Relaxed structures from a DFT study of an adlayer of atomic Cl on Co(0001)

They can include metastable forms and reference structures, such as a clean host or a free molecule. Learned potentials proposed many of the starting structures, and made any amorphous part.

A slab (Cl5Co64, net moment 104.9 μB), relaxed in rev-vdW-DF2 with the first 32 atoms held:
69
Lattice="9.913 0 0 -4.9565 8.5849 0 0 0 22.5" pbc="T T F"
Co 0 1.431 6
Co 2.478 1.431 6
Co 4.957 1.431 6
Co 7.435 1.431 6
Co -1.239 3.577 6
Co 1.239 3.577 6
Co 3.717 3.577 6
Co 6.196 3.577 6
Co -2.478 5.723 6
Co 0 5.723 6
Co 2.478 5.723 6
Co 4.957 5.723 6
Co -3.717 7.87 6
Co -1.239 7.87 6
Co 1.239 7.87 6
Co 3.717 7.87 6
Co 1.239 0.715 8.001
Co 3.717 0.715 8.001
Co 6.196 0.715 8.001
Co 8.674 0.715 8.001
Co 0 2.862 8.001
Co 2.478 2.862 8.001
Co 4.957 2.862 8.001
Co 7.435 2.862 8.001
Co -1.239 5.008 8.001
Co 1.239 5.008 8.001
Co 3.717 5.008 8.001
Co 6.196 5.008 8.001
Co -2.478 7.154 8.001
Co 0 7.154 8.001
Co 2.478 7.154 8.001
Co 4.957 7.154 8.001
Co 2.463 1.439 10.039
Co 4.959 1.434 10.033
Co 7.427 1.431 10.032
Co 3.715 3.574 10.029
Co 6.196 3.568 10.027
Co -2.47 5.727 10.027
Co -0.004 5.73 10.032
Co 2.474 5.726 10.028
Co 4.947 5.728 10.022
Co -3.715 7.873 10.029
Co -1.24 7.867 10.033
Co 1.238 7.87 10.037
Co 3.713 7.87 10.028
Co 0.006 1.441 10.058
Co -1.229 3.57 10.068
Co 1.233 3.566 10.057
Co 3.694 0.729 11.93
Co 8.656 0.713 11.94
Co 1.23 5.022 11.939
Co 6.2 5.005 11.914
Co 1.257 0.682 12.007
Co 6.185 0.705 11.994
Co 2.512 2.862 12.008
Co 4.948 2.859 11.992
Co 7.418 2.879 11.992
Co -1.262 5.013 11.992
Co 3.741 5.001 11.969
Co 4.973 7.134 11.969
Co -2.48 7.161 11.991
Co 0.004 7.168 11.994
Co 2.479 7.152 11.99
Co -0.012 2.867 12.138
Cl 6.166 2.144 13.833
Cl 3.769 6.402 13.821
Cl -1.254 6.468 13.833
Cl -0.1 1.087 13.852
Cl 1.469 3.83 13.851

A slab (Cl6Co64, net moment 105.3 μB), relaxed in rev-vdW-DF2 with the first 32 atoms held:
70
Lattice="9.913 0 0 -4.9565 8.5849 0 0 0 22.5" pbc="T T F"
Co 0 1.431 6
Co 2.478 1.431 6
Co 4.957 1.431 6
Co 7.435 1.431 6
Co -1.239 3.577 6
Co 1.239 3.577 6
Co 3.717 3.577 6
Co 6.196 3.577 6
Co -2.478 5.723 6
Co 0 5.723 6
Co 2.478 5.723 6
Co 4.957 5.723 6
Co -3.717 7.87 6
Co -1.239 7.87 6
Co 1.239 7.87 6
Co 3.717 7.87 6
Co 1.239 0.715 8.001
Co 3.717 0.715 8.001
Co 6.196 0.715 8.001
Co 8.674 0.715 8.001
Co 0 2.862 8.001
Co 2.478 2.862 8.001
Co 4.957 2.862 8.001
Co 7.435 2.862 8.001
Co -1.239 5.008 8.001
Co 1.239 5.008 8.001
Co 3.717 5.008 8.001
Co 6.196 5.008 8.001
Co -2.478 7.154 8.001
Co 0 7.154 8.001
Co 2.478 7.154 8.001
Co 4.957 7.154 8.001
Co -0.001 1.437 10.026
Co 2.473 1.439 10.029
Co 4.956 1.437 10.026
Co 7.429 1.439 10.029
Co 1.223 3.582 10.03
Co 6.18 3.582 10.03
Co -0.006 5.713 10.047
Co 4.95 5.713 10.047
Co -3.721 7.875 10.019
Co -1.244 7.879 10.021
Co 1.236 7.875 10.02
Co 3.712 7.879 10.021
Co -1.239 3.589 10.058
Co 3.718 3.589 10.058
Co -2.467 5.716 10.05
Co 2.489 5.716 10.05
Co 2.429 2.872 11.95
Co 7.386 2.872 11.95
Co -0.004 7.161 11.93
Co 4.953 7.161 11.931
Co 1.242 0.715 11.983
Co 3.728 0.703 11.967
Co 6.198 0.715 11.983
Co 8.685 0.703 11.967
Co 0.004 2.826 12
Co 4.961 2.826 12
Co 1.258 5.019 11.986
Co 6.214 5.019 11.985
Co -2.476 7.163 11.959
Co 2.481 7.163 11.96
Co -1.245 5.011 12.141
Co 3.711 5.012 12.143
Cl -1.362 3.254 13.844
Cl 3.596 3.253 13.844
Cl 0.244 5.975 13.848
Cl 5.203 5.973 13.848
Cl -2.455 8.583 13.817
Cl 2.5 8.582 13.817

A slab (Cl6Co64, net moment 105.4 μB), relaxed in rev-vdW-DF2 with the first 32 atoms held:
70
Lattice="9.913 0 0 -4.9565 8.5849 0 0 0 22.5" pbc="T T F"
Co 0 1.431 6
Co 2.478 1.431 6
Co 4.957 1.431 6
Co 7.435 1.431 6
Co -1.239 3.577 6
Co 1.239 3.577 6
Co 3.717 3.577 6
Co 6.196 3.577 6
Co -2.478 5.723 6
Co 0 5.723 6
Co 2.478 5.723 6
Co 4.957 5.723 6
Co -3.717 7.87 6
Co -1.239 7.87 6
Co 1.239 7.87 6
Co 3.717 7.87 6
Co 1.239 0.715 8.001
Co 3.717 0.715 8.001
Co 6.196 0.715 8.001
Co 8.674 0.715 8.001
Co 0 2.862 8.001
Co 2.478 2.862 8.001
Co 4.957 2.862 8.001
Co 7.435 2.862 8.001
Co -1.239 5.008 8.001
Co 1.239 5.008 8.001
Co 3.717 5.008 8.001
Co 6.196 5.008 8.001
Co -2.478 7.154 8.001
Co 0 7.154 8.001
Co 2.478 7.154 8.001
Co 4.957 7.154 8.001
Co 0.009 1.429 10.04
Co 2.473 1.428 10.039
Co 7.43 1.424 10.038
Co -1.241 3.584 10.04
Co 1.247 3.576 10.03
Co 3.72 3.568 10.013
Co 6.192 3.583 10.03
Co -2.472 5.719 10.039
Co 2.47 5.726 10.013
Co 4.964 5.729 10.013
Co -1.238 7.869 10.004
Co 1.241 7.875 10.04
Co 3.714 7.863 10.03
Co 4.969 1.422 10.057
Co -0.012 5.717 10.057
Co -3.715 7.883 10.056
Co 3.718 5.007 11.913
Co 3.708 0.695 11.952
Co 8.683 0.723 11.952
Co 7.437 2.849 11.951
Co -0.011 2.865 11.952
Co 2.512 2.873 11.979
Co 4.965 2.897 11.977
Co 1.267 4.983 11.977
Co 6.169 5.03 11.979
Co 2.472 7.119 11.98
Co 4.922 7.143 11.977
Co -2.455 7.155 11.951
Co -0.011 7.173 11.952
Co 1.228 0.708 12.112
Co 6.196 0.728 12.113
Co -1.227 5.001 12.114
Cl 2.729 1.522 13.847
Cl -2.683 5.895 13.846
Cl 1.192 7.607 13.847
Cl 6.241 2.401 13.851
Cl 0.198 4.126 13.852
Cl 4.714 8.495 13.851

A slab (Cl6Co64, net moment 105.2 μB), relaxed in rev-vdW-DF2 with the first 32 atoms held:
70
Lattice="9.913 0 0 -4.9565 8.5849 0 0 0 22.5" pbc="T T F"
Co 0 1.431 6
Co 2.478 1.431 6
Co 4.957 1.431 6
Co 7.435 1.431 6
Co -1.239 3.577 6
Co 1.239 3.577 6
Co 3.717 3.577 6
Co 6.196 3.577 6
Co -2.478 5.723 6
Co 0 5.723 6
Co 2.478 5.723 6
Co 4.957 5.723 6
Co -3.717 7.87 6
Co -1.239 7.87 6
Co 1.239 7.87 6
Co 3.717 7.87 6
Co 1.239 0.715 8.001
Co 3.717 0.715 8.001
Co 6.196 0.715 8.001
Co 8.674 0.715 8.001
Co 0 2.862 8.001
Co 2.478 2.862 8.001
Co 4.957 2.862 8.001
Co 7.435 2.862 8.001
Co -1.239 5.008 8.001
Co 1.239 5.008 8.001
Co 3.717 5.008 8.001
Co 6.196 5.008 8.001
Co -2.478 7.154 8.001
Co 0 7.154 8.001
Co 2.478 7.154 8.001
Co 4.957 7.154 8.001
Co -0.003 1.433 10.049
Co 2.47 1.432 10.028
Co 4.948 1.437 10.01
Co 1.226 3.576 10.015
Co -2.488 5.728 10.01
Co -0.004 5.724 10.022
Co 4.951 5.714 10.05
Co -3.722 7.876 10.028
Co -1.238 7.869 10.028
Co 1.236 7.873 10.022
Co 3.712 7.882 10.015
Co 7.44 1.446 10.054
Co -1.249 3.565 10.054
Co 3.723 3.587 10.05
Co 6.203 3.573 10.074
Co 2.491 5.716 10.057
Co 6.17 0.724 11.935
Co 2.447 2.864 11.943
Co -1.259 5.026 11.936
Co 4.939 7.18 11.942
Co 1.233 0.72 11.999
Co 3.729 0.699 11.96
Co 8.685 0.69 12
Co 4.949 2.834 11.99
Co 0.029 2.865 11.999
Co 1.243 5.012 11.961
Co 6.216 5.029 11.99
Co 0.016 7.145 11.976
Co -2.457 7.153 11.961
Co 2.477 7.15 11.961
Co 3.731 5.001 12.131
Co 7.411 2.875 12.153
Cl 7.314 1.107 13.845
Cl 3.595 3.247 13.85
Cl -1.014 3.843 13.844
Cl 1.264 6.425 13.821
Cl -2.42 8.552 13.813
Cl 5.183 5.996 13.85

A slab (Cl6Co64, net moment 105.4 μB), relaxed in rev-vdW-DF2 with the first 32 atoms held:
70
Lattice="9.913 0 0 -4.9565 8.5849 0 0 0 22.5" pbc="T T F"
Co 0 1.431 6
Co 2.478 1.431 6
Co 4.957 1.431 6
Co 7.435 1.431 6
Co -1.239 3.577 6
Co 1.239 3.577 6
Co 3.717 3.577 6
Co 6.196 3.577 6
Co -2.478 5.723 6
Co 0 5.723 6
Co 2.478 5.723 6
Co 4.957 5.723 6
Co -3.717 7.87 6
Co -1.239 7.87 6
Co 1.239 7.87 6
Co 3.717 7.87 6
Co 1.239 0.715 8.001
Co 3.717 0.715 8.001
Co 6.196 0.715 8.001
Co 8.674 0.715 8.001
Co 0 2.862 8.001
Co 2.478 2.862 8.001
Co 4.957 2.862 8.001
Co 7.435 2.862 8.001
Co -1.239 5.008 8.001
Co 1.239 5.008 8.001
Co 3.717 5.008 8.001
Co 6.196 5.008 8.001
Co -2.478 7.154 8.001
Co 0 7.154 8.001
Co 2.478 7.154 8.001
Co 4.957 7.154 8.001
Co 2.478 1.439 10.031
Co 4.953 1.435 10.014
Co 7.451 1.428 10.05
Co -1.238 3.581 10.03
Co 1.24 3.574 10.019
Co 3.718 3.578 10.032
Co 6.195 3.572 10.022
Co -2.484 5.735 10.033
Co -0.002 5.72 10.026
Co 4.955 5.721 10.001
Co -3.709 7.865 10.039
Co -1.247 7.865 10.048
Co 1.249 7.862 10.04
Co 3.705 7.876 10.048
Co -0.01 1.42 10.053
Co 2.48 5.737 10.058
Co 6.17 0.731 11.931
Co 6.184 5.004 11.942
Co 4.947 7.137 11.919
Co 1.268 0.744 11.958
Co 3.748 0.71 11.97
Co 4.976 2.847 11.991
Co 7.419 2.844 11.975
Co 0.01 2.877 11.969
Co 2.469 2.885 11.985
Co -1.255 5.018 11.956
Co 1.211 4.998 11.968
Co 3.735 4.998 11.958
Co 0.012 7.168 11.962
Co 8.674 0.723 12.12
Co 2.445 7.143 12.119
Co -2.492 7.179 12.103
Cl -1.2 2.372 13.848
Cl 3.768 3.623 13.825
Cl -2.585 5.522 13.837
Cl 2.504 0.284 13.851
Cl 0.95 6.281 13.858
Cl 3.979 7.648 13.871

A slab (Cl7Co64, net moment 105.5 μB), relaxed in rev-vdW-DF2 with the first 32 atoms held:
71
Lattice="9.913 0 0 -4.9565 8.5849 0 0 0 22.5" pbc="T T F"
Co 0 1.431 6
Co 2.478 1.431 6
Co 4.957 1.431 6
Co 7.435 1.431 6
Co -1.239 3.577 6
Co 1.239 3.577 6
Co 3.717 3.577 6
Co 6.196 3.577 6
Co -2.478 5.723 6
Co 0 5.723 6
Co 2.478 5.723 6
Co 4.957 5.723 6
Co -3.717 7.87 6
Co -1.239 7.87 6
Co 1.239 7.87 6
Co 3.717 7.87 6
Co 1.239 0.715 8.001
Co 3.717 0.715 8.001
Co 6.196 0.715 8.001
Co 8.674 0.715 8.001
Co 0 2.862 8.001
Co 2.478 2.862 8.001
Co 4.957 2.862 8.001
Co 7.435 2.862 8.001
Co -1.239 5.008 8.001
Co 1.239 5.008 8.001
Co 3.717 5.008 8.001
Co 6.196 5.008 8.001
Co -2.478 7.154 8.001
Co 0 7.154 8.001
Co 2.478 7.154 8.001
Co 4.957 7.154 8.001
Co 0.008 1.43 10.034
Co 2.474 1.429 10.038
Co 7.427 1.423 10.036
Co -1.243 3.585 10.036
Co 1.245 3.578 10.026
Co 3.716 3.582 10.022
Co 6.191 3.583 10.026
Co -2.477 5.72 10.038
Co 2.483 5.72 10.022
Co 4.951 5.721 10.021
Co -1.24 7.869 9.995
Co 1.24 7.874 10.038
Co 3.714 7.864 10.027
Co 4.968 1.425 10.055
Co -0.012 5.716 10.055
Co -3.719 7.884 10.055
Co 3.708 0.691 11.945
Co 8.681 0.726 11.947
Co -0.011 2.862 11.947
Co 7.441 2.85 11.946
Co -2.454 7.158 11.944
Co -0.016 7.173 11.944
Co 2.502 2.853 11.973
Co 4.969 2.883 11.971
Co 1.253 4.987 11.969
Co 3.717 5.008 11.982
Co 6.191 5.032 11.974
Co 2.459 7.138 11.974
Co 4.933 7.152 11.971
Co 1.226 0.708 12.114
Co 6.194 0.73 12.114
Co -1.226 5.001 12.117
Cl 2.74 1.468 13.844
Cl 6.288 2.382 13.846
Cl 0.163 4.097 13.845
Cl -2.639 5.93 13.843
Cl 1.142 7.622 13.844
Cl 4.707 8.542 13.847
Cl 3.724 5.004 14.14

A slab (Cl7Co64, net moment 105.7 μB), relaxed in rev-vdW-DF2 with the first 32 atoms held:
71
Lattice="9.913 0 0 -4.9565 8.5849 0 0 0 22.5" pbc="T T F"
Co 0 1.431 6
Co 2.478 1.431 6
Co 4.957 1.431 6
Co 7.435 1.431 6
Co -1.239 3.577 6
Co 1.239 3.577 6
Co 3.717 3.577 6
Co 6.196 3.577 6
Co -2.478 5.723 6
Co 0 5.723 6
Co 2.478 5.723 6
Co 4.957 5.723 6
Co -3.717 7.87 6
Co -1.239 7.87 6
Co 1.239 7.87 6
Co 3.717 7.87 6
Co 1.239 0.715 8.001
Co 3.717 0.715 8.001
Co 6.196 0.715 8.001
Co 8.674 0.715 8.001
Co 0 2.862 8.001
Co 2.478 2.862 8.001
Co 4.957 2.862 8.001
Co 7.435 2.862 8.001
Co -1.239 5.008 8.001
Co 1.239 5.008 8.001
Co 3.717 5.008 8.001
Co 6.196 5.008 8.001
Co -2.478 7.154 8.001
Co 0 7.154 8.001
Co 2.478 7.154 8.001
Co 4.957 7.154 8.001
Co 0.01 1.433 10.048
Co 2.465 1.428 10.049
Co 4.963 1.425 10.038
Co 7.423 1.426 10.021
Co 1.235 3.561 10.047
Co 3.708 3.573 10.002
Co 6.194 3.582 10.014
Co -2.47 5.723 10.03
Co -0.014 5.723 10.035
Co 2.472 5.731 10.034
Co 4.959 5.72 10.019
Co -3.726 7.887 10.041
Co -1.245 7.868 9.993
Co 1.247 7.878 10.041
Co 3.699 7.855 10.034
Co -1.226 3.584 10.065
Co 3.709 0.701 11.931
Co 8.662 0.709 11.909
Co 4.967 2.892 11.948
Co 7.426 2.865 11.938
Co 1.251 4.979 11.929
Co 3.722 4.985 11.944
Co -2.474 7.173 11.941
Co -0.011 7.179 11.918
Co 2.516 2.871 11.983
Co 6.219 5.02 11.953
Co 4.944 7.137 11.954
Co 1.238 0.692 12.143
Co 6.196 0.761 12.085
Co -0.022 2.852 12.087
Co -1.211 5.022 12.121
Co 2.478 7.13 12.103
Cl 6.22 2.543 13.85
Cl -2.61 5.949 13.842
Cl 3.864 6.208 13.84
Cl -0.346 1.061 13.896
Cl 2.828 1.521 13.851
Cl 0.305 4.34 13.876
Cl 0.954 7.806 13.852

A slab (Cl7Co64, net moment 105.7 μB), relaxed in rev-vdW-DF2 with the first 32 atoms held:
71
Lattice="9.913 0 0 -4.9565 8.5849 0 0 0 22.5" pbc="T T F"
Co 0 1.431 6
Co 2.478 1.431 6
Co 4.957 1.431 6
Co 7.435 1.431 6
Co -1.239 3.577 6
Co 1.239 3.577 6
Co 3.717 3.577 6
Co 6.196 3.577 6
Co -2.478 5.723 6
Co 0 5.723 6
Co 2.478 5.723 6
Co 4.957 5.723 6
Co -3.717 7.87 6
Co -1.239 7.87 6
Co 1.239 7.87 6
Co 3.717 7.87 6
Co 1.239 0.715 8.001
Co 3.717 0.715 8.001
Co 6.196 0.715 8.001
Co 8.674 0.715 8.001
Co 0 2.862 8.001
Co 2.478 2.862 8.001
Co 4.957 2.862 8.001
Co 7.435 2.862 8.001
Co -1.239 5.008 8.001
Co 1.239 5.008 8.001
Co 3.717 5.008 8.001
Co 6.196 5.008 8.001
Co -2.478 7.154 8.001
Co 0 7.154 8.001
Co 2.478 7.154 8.001
Co 4.957 7.154 8.001
Co 0.004 1.428 10.03
Co 2.47 1.427 10.03
Co 4.963 1.423 10.042
Co 7.425 1.426 10.028
Co -1.246 3.586 10.029
Co 1.246 3.589 10.04
Co 3.715 3.573 9.995
Co 6.189 3.585 10.016
Co -2.473 5.723 10.025
Co 4.961 5.73 9.997
Co -3.721 7.887 10.046
Co -1.237 7.867 9.995
Co -0.001 5.708 10.079
Co 2.463 5.731 10.056
Co 1.245 7.871 10.062
Co 3.694 7.859 10.054
Co 3.702 0.696 11.942
Co 2.51 2.843 11.947
Co -0.023 2.858 11.931
Co 7.431 2.854 11.937
Co 3.756 4.987 11.906
Co -2.462 7.159 11.933
Co -0.032 7.166 11.945
Co 8.665 0.724 11.95
Co 4.966 2.888 11.95
Co 6.186 5.031 11.954
Co 4.946 7.162 11.957
Co 1.218 0.714 12.108
Co 6.188 0.746 12.082
Co -1.241 5.011 12.111
Co 1.256 4.952 12.103
Co 2.462 7.129 12.133
Cl 2.713 1.53 13.841
Cl 6.234 2.522 13.844
Cl -2.739 5.959 13.84
Cl -0.052 3.996 13.88
Cl 2.961 5.44 13.896
Cl 0.874 7.855 13.88
Cl 4.693 8.548 13.851

A slab (Cl7Co64, net moment 105.7 μB), relaxed in rev-vdW-DF2 with the first 32 atoms held:
71
Lattice="9.913 0 0 -4.9565 8.5849 0 0 0 22.5" pbc="T T F"
Co 0 1.431 6
Co 2.478 1.431 6
Co 4.957 1.431 6
Co 7.435 1.431 6
Co -1.239 3.577 6
Co 1.239 3.577 6
Co 3.717 3.577 6
Co 6.196 3.577 6
Co -2.478 5.723 6
Co 0 5.723 6
Co 2.478 5.723 6
Co 4.957 5.723 6
Co -3.717 7.87 6
Co -1.239 7.87 6
Co 1.239 7.87 6
Co 3.717 7.87 6
Co 1.239 0.715 8.001
Co 3.717 0.715 8.001
Co 6.196 0.715 8.001
Co 8.674 0.715 8.001
Co 0 2.862 8.001
Co 2.478 2.862 8.001
Co 4.957 2.862 8.001
Co 7.435 2.862 8.001
Co -1.239 5.008 8.001
Co 1.239 5.008 8.001
Co 3.717 5.008 8.001
Co 6.196 5.008 8.001
Co -2.478 7.154 8.001
Co 0 7.154 8.001
Co 2.478 7.154 8.001
Co 4.957 7.154 8.001
Co 0.005 1.428 10.026
Co 7.426 1.422 10.029
Co -1.242 3.584 10.031
Co 6.18 3.581 10.04
Co -2.475 5.72 10.028
Co -0.016 5.714 10.047
Co 2.468 5.725 9.998
Co 4.956 5.726 9.993
Co -3.717 7.882 10.042
Co -1.242 7.874 9.995
Co 1.234 7.877 10.025
Co 3.712 7.863 10.017
Co 2.472 1.438 10.061
Co 4.968 1.441 10.08
Co 1.256 3.565 10.051
Co 3.714 3.561 10.055
Co 3.721 0.684 11.945
Co 8.68 0.718 11.937
Co 7.447 2.844 11.93
Co -0.005 2.852 11.948
Co 6.192 5.045 11.945
Co 3.714 5.053 11.906
Co -2.456 7.15 11.942
Co -0.015 7.167 11.935
Co 1.235 4.993 11.956
Co 2.46 7.135 11.954
Co 4.928 7.149 11.95
Co 1.215 0.696 12.083
Co 6.192 0.713 12.105
Co 2.505 2.862 12.126
Co 4.995 2.905 12.107
Co -1.231 4.992 12.113
Cl 0.154 4.082 13.85
Cl -2.689 5.876 13.841
Cl 1.167 7.52 13.842
Cl 4.611 8.431 13.844
Cl 2.674 1.119 13.879
Cl 6.471 2.251 13.878
Cl 3.712 4.143 13.899

A slab (Cl8Co64, net moment 106.5 μB), relaxed in rev-vdW-DF2 with the first 32 atoms held:
72
Lattice="9.913 0 0 -4.9565 8.5849 0 0 0 22.5" pbc="T T F"
Co 0 1.431 6
Co 2.478 1.431 6
Co 4.957 1.431 6
Co 7.435 1.431 6
Co -1.239 3.577 6
Co 1.239 3.577 6
Co 3.717 3.577 6
Co 6.196 3.577 6
Co -2.478 5.723 6
Co 0 5.723 6
Co 2.478 5.723 6
Co 4.957 5.723 6
Co -3.717 7.87 6
Co -1.239 7.87 6
Co 1.239 7.87 6
Co 3.717 7.87 6
Co 1.239 0.715 8.001
Co 3.717 0.715 8.001
Co 6.196 0.715 8.001
Co 8.674 0.715 8.001
Co 0 2.862 8.001
Co 2.478 2.862 8.001
Co 4.957 2.862 8.001
Co 7.435 2.862 8.001
Co -1.239 5.008 8.001
Co 1.239 5.008 8.001
Co 3.717 5.008 8.001
Co 6.196 5.008 8.001
Co -2.478 7.154 8.001
Co 0 7.154 8.001
Co 2.478 7.154 8.001
Co 4.957 7.154 8.001
Co -0.013 1.43 10.017
Co 4.946 1.422 10.016
Co 7.448 1.441 10.024
Co -1.25 3.568 10.016
Co 1.253 3.587 10.024
Co 3.704 3.576 10.017
Co -2.492 5.722 10.017
Co 2.468 5.714 10.016
Co 4.97 5.733 10.024
Co -3.728 7.86 10.016
Co -1.226 7.879 10.024
Co 1.226 7.868 10.017
Co 2.492 1.44 10.055
Co 6.209 3.586 10.055
Co 0.013 5.732 10.055
Co 3.731 7.878 10.055
Co 1.238 0.714 11.902
Co 6.213 0.727 11.896
Co 0.018 2.873 11.896
Co 4.955 2.86 11.902
Co -1.24 5.007 11.902
Co 3.735 5.019 11.896
Co -2.46 7.165 11.896
Co 2.477 7.153 11.902
Co 3.73 0.735 12.102
Co 8.697 0.717 12.106
Co 2.502 2.863 12.106
Co 7.447 2.882 12.102
Co 1.252 5.028 12.102
Co 6.219 5.01 12.106
Co 0.023 7.156 12.106
Co 4.969 7.174 12.102
Cl 7.183 1.284 13.847
Cl 0.987 3.43 13.847
Cl 4.705 5.576 13.847
Cl -1.491 7.723 13.847
Cl 0.278 0.162 13.867
Cl 3.995 2.308 13.867
Cl -2.201 4.454 13.867
Cl 1.517 6.6 13.867

A slab (Cl8Co64, net moment 106.6 μB), relaxed in rev-vdW-DF2 with the first 32 atoms held:
72
Lattice="9.913 0 0 -4.9565 8.5849 0 0 0 22.5" pbc="T T F"
Co 0 1.431 6
Co 2.478 1.431 6
Co 4.957 1.431 6
Co 7.435 1.431 6
Co -1.239 3.577 6
Co 1.239 3.577 6
Co 3.717 3.577 6
Co 6.196 3.577 6
Co -2.478 5.723 6
Co 0 5.723 6
Co 2.478 5.723 6
Co 4.957 5.723 6
Co -3.717 7.87 6
Co -1.239 7.87 6
Co 1.239 7.87 6
Co 3.717 7.87 6
Co 1.239 0.715 8.001
Co 3.717 0.715 8.001
Co 6.196 0.715 8.001
Co 8.674 0.715 8.001
Co 0 2.862 8.001
Co 2.478 2.862 8.001
Co 4.957 2.862 8.001
Co 7.435 2.862 8.001
Co -1.239 5.008 8.001
Co 1.239 5.008 8.001
Co 3.717 5.008 8.001
Co 6.196 5.008 8.001
Co -2.478 7.154 8.001
Co 0 7.154 8.001
Co 2.478 7.154 8.001
Co 4.957 7.154 8.001
Co -0.004 1.429 9.978
Co 2.491 1.45 10.045
Co 4.947 1.421 10.042
Co 7.437 1.433 10.008
Co -1.246 3.577 9.977
Co 1.247 3.584 10.048
Co 6.2 3.573 9.991
Co -2.482 5.74 10.02
Co 0.02 5.73 10.043
Co 4.934 5.712 10.037
Co -3.709 7.862 10.018
Co 1.225 7.87 10.041
Co 3.715 7.877 9.988
Co 3.705 3.599 10.085
Co 2.487 5.703 10.08
Co -1.247 7.869 10.133
Co 1.208 0.704 11.894
Co 8.69 0.705 11.94
Co -0.019 2.852 11.888
Co 4.97 2.878 11.922
Co 7.434 2.88 11.942
Co -1.264 4.986 11.893
Co 6.196 4.991 11.922
Co 2.499 7.159 11.919
Co 4.942 7.164 11.922
Co 6.218 0.728 11.977
Co 3.702 0.736 12.105
Co 2.485 2.854 12.095
Co 1.234 5.021 12.092
Co 0.01 7.13 12.1
Co -2.506 7.137 12.153
Co 3.759 5.033 12.38
Cl 7.928 1.711 13.831
Cl 0.888 3.374 13.84
Cl 5.418 5.989 13.848
Cl 5.163 0.117 13.872
Cl 2.022 0.233 13.89
Cl 4.019 3.179 13.919
Cl -1.267 5.924 13.891
Cl 2.286 6.184 13.918

A slab (Cl9Co64, net moment 107.3 μB), relaxed in rev-vdW-DF2 with the first 32 atoms held:
73
Lattice="9.913 0 0 -4.9565 8.5849 0 0 0 22.5" pbc="T T F"
Co 0 1.431 6
Co 2.478 1.431 6
Co 4.957 1.431 6
Co 7.435 1.431 6
Co -1.239 3.577 6
Co 1.239 3.577 6
Co 3.717 3.577 6
Co 6.196 3.577 6
Co -2.478 5.723 6
Co 0 5.723 6
Co 2.478 5.723 6
Co 4.957 5.723 6
Co -3.717 7.87 6
Co -1.239 7.87 6
Co 1.239 7.87 6
Co 3.717 7.87 6
Co 1.239 0.715 8.001
Co 3.717 0.715 8.001
Co 6.196 0.715 8.001
Co 8.674 0.715 8.001
Co 0 2.862 8.001
Co 2.478 2.862 8.001
Co 4.957 2.862 8.001
Co 7.435 2.862 8.001
Co -1.239 5.008 8.001
Co 1.239 5.008 8.001
Co 3.717 5.008 8.001
Co 6.196 5.008 8.001
Co -2.478 7.154 8.001
Co 0 7.154 8.001
Co 2.478 7.154 8.001
Co 4.957 7.154 8.001
Co -0.017 1.421 10.006
Co 4.964 1.431 9.951
Co 2.472 1.452 9.978
Co 1.247 3.57 10
Co 3.698 3.566 9.978
Co 6.202 3.58 10.021
Co 2.476 5.736 10.005
Co 4.972 5.732 10.023
Co -3.711 7.848 10.043
Co 1.239 7.848 10.047
Co -1.239 7.859 10.025
Co 7.452 1.443 10.054
Co -1.263 3.599 10.08
Co -2.455 5.723 10.114
Co -0.029 5.726 10.082
Co 3.716 7.87 10.14
Co 1.25 0.732 11.877
Co 6.188 0.711 11.896
Co 3.719 0.762 11.85
Co 4.92 2.846 11.869
Co -0.007 2.861 11.9
Co 1.238 5.002 11.905
Co 3.719 4.981 11.868
Co 2.461 2.867 12.04
Co 6.197 5.004 11.985
Co 8.69 0.729 12.139
Co 7.371 2.845 12.114
Co 2.473 7.119 12.126
Co 4.982 7.133 12.127
Co -2.47 7.188 12.076
Co -0.001 7.186 12.091
Co -1.213 4.98 12.361
Cl 3.789 5.965 13.847
Cl -1.145 8.475 13.842
Cl 0.415 0.146 13.852
Cl 7.141 0.128 13.856
Cl 5.678 3.025 13.899
Cl -1.058 3.073 13.881
Cl -2.792 5.831 13.921
Cl 0.497 5.78 13.886
Cl 2.314 2.93 14.178

A slab (Cl9Co64, net moment 107.3 μB), relaxed in rev-vdW-DF2 with the first 32 atoms held:
73
Lattice="9.913 0 0 -4.9565 8.5849 0 0 0 22.5" pbc="T T F"
Co 0 1.431 6
Co 2.478 1.431 6
Co 4.957 1.431 6
Co 7.435 1.431 6
Co -1.239 3.577 6
Co 1.239 3.577 6
Co 3.717 3.577 6
Co 6.196 3.577 6
Co -2.478 5.723 6
Co 0 5.723 6
Co 2.478 5.723 6
Co 4.957 5.723 6
Co -3.717 7.87 6
Co -1.239 7.87 6
Co 1.239 7.87 6
Co 3.717 7.87 6
Co 1.239 0.715 8.001
Co 3.717 0.715 8.001
Co 6.196 0.715 8.001
Co 8.674 0.715 8.001
Co 0 2.862 8.001
Co 2.478 2.862 8.001
Co 4.957 2.862 8.001
Co 7.435 2.862 8.001
Co -1.239 5.008 8.001
Co 1.239 5.008 8.001
Co 3.717 5.008 8.001
Co 6.196 5.008 8.001
Co -2.478 7.154 8.001
Co 0 7.154 8.001
Co 2.478 7.154 8.001
Co 4.957 7.154 8.001
Co -2.478 5.733 9.95
Co 0.009 1.425 10.005
Co 4.941 1.424 10.005
Co 7.433 1.442 9.997
Co -1.258 3.566 9.978
Co 1.252 3.594 10.035
Co 3.7 3.594 10.038
Co 6.213 3.563 9.978
Co 0.006 5.731 10.023
Co 4.948 5.73 10.026
Co -3.738 7.885 10.049
Co -1.222 7.885 10.048
Co 2.475 1.436 10.141
Co 2.478 5.745 10.126
Co 1.246 7.842 10.079
Co 3.705 7.843 10.08
Co 6.197 0.715 11.901
Co 8.67 0.714 11.902
Co -0.022 2.868 11.877
Co 4.979 2.866 11.874
Co -1.277 4.985 11.857
Co 6.236 4.984 11.855
Co -2.478 7.149 11.89
Co 7.435 2.842 12.038
Co 1.215 5.007 12.036
Co 3.743 5.004 12.047
Co 1.213 0.723 12.133
Co 3.742 0.723 12.132
Co 2.477 2.895 12.13
Co -0.039 7.128 12.099
Co 4.991 7.13 12.099
Co 2.475 7.193 12.366
Cl 0.885 2.436 13.853
Cl 4.067 2.434 13.85
Cl 2.472 5.396 13.928
Cl -0.647 5.523 13.867
Cl 5.588 5.517 13.859
Cl -2.482 8.258 13.855
Cl 0.917 8.278 13.884
Cl 4.038 8.276 13.885
Cl 7.435 2.691 14.178
